Computed properties of NbPtAu (Cmcm)

The starting structure is a guess, made by putting other elements into another crystal's structure, and relaxing or resizing it with learned potentials.

We optimised the atoms and lattice with plane-wave r2SCAN in VASP, keeping the symmetry. For comparison we relaxed it with PBEsol (VASP) and the machine-learned potential SevenNet-l3i5.

Computing times, on virtual CPUs of a shared Intel Xeon server
Method | k-points | One run
r2SCAN (VASP) | 13×8×13 | not given
r2SCAN (GPAW) | 13×8×13 | 17 min on 8 CPUs
PBEsol (VASP) | 13×8×13 | not given
MS1 (VASP) | 13×8×13 | not given
SevenNet-l3i5 | n/a | under 1 s on 1 CPU
PBEsol+DMFT (w2dynamics) | 12×8×12 | not given
One run is the wall time to compute the 6-atom cell from scratch, at fixed geometry with those k-points, plus any analysis of its bands, orbitals and charges, which differs between methods. DMFT's k-points and times are for primitive cells, which can have fewer atoms, and one run covers its bands and all the iterations of its loop.

The density of states is a broadened average over interpolated bands, and can be 20% or more from the value at the Fermi level itself.

{"space_group": "Cmcm (No. 63)", "abc_angstrom": [2.818, 15.044, 4.666], "angles": [90, 90, 90], "sites": [["Nb", "4c", 0, 0.107, 0.75], ["Pt", "4c", 0, 0.5519, 0.25], ["Au", "4c", 0, 0.2202, 0.25]]}

Formation energy (eV/atom): r2SCAN gives −0.475, PBEsol gives −0.474, SevenNet-l3i5 gives −0.452
Volume per atom (Å³): r2SCAN gives 16.49, PBEsol gives 16.11, SevenNet-l3i5 gives 16.96
Bulk modulus (GPa): PBEsol gives 235, SevenNet-l3i5 gives 196
Density of states at E_F (states/eV per atom): r2SCAN gives 0.57, PBEsol gives 0.58
Shear modulus (GPa): PBEsol gives 89, SevenNet-l3i5 gives 44
Debye temperature from elasticity (K): PBEsol gives 306, SevenNet-l3i5 gives 219
Highest phonon at Γ (cm⁻¹): PBEsol gives 215, SevenNet-l3i5 gives 189

It has no band gap in r2SCAN, and the states at the Fermi level are mainly Nb d and Pt d. Dynamical mean-field theory (PBEsol+DMFT in w2dynamics; U = 3 eV and J = 0.48 eV on Nb d) describes the paramagnet at 600 K. Such results depend on U and J. The paramagnet is a Fermi liquid. It has a mass enhancement of 1.1 and no large unscreened d moment.

At 0 K, PBEsol finds no imaginary vibration at the zone centre.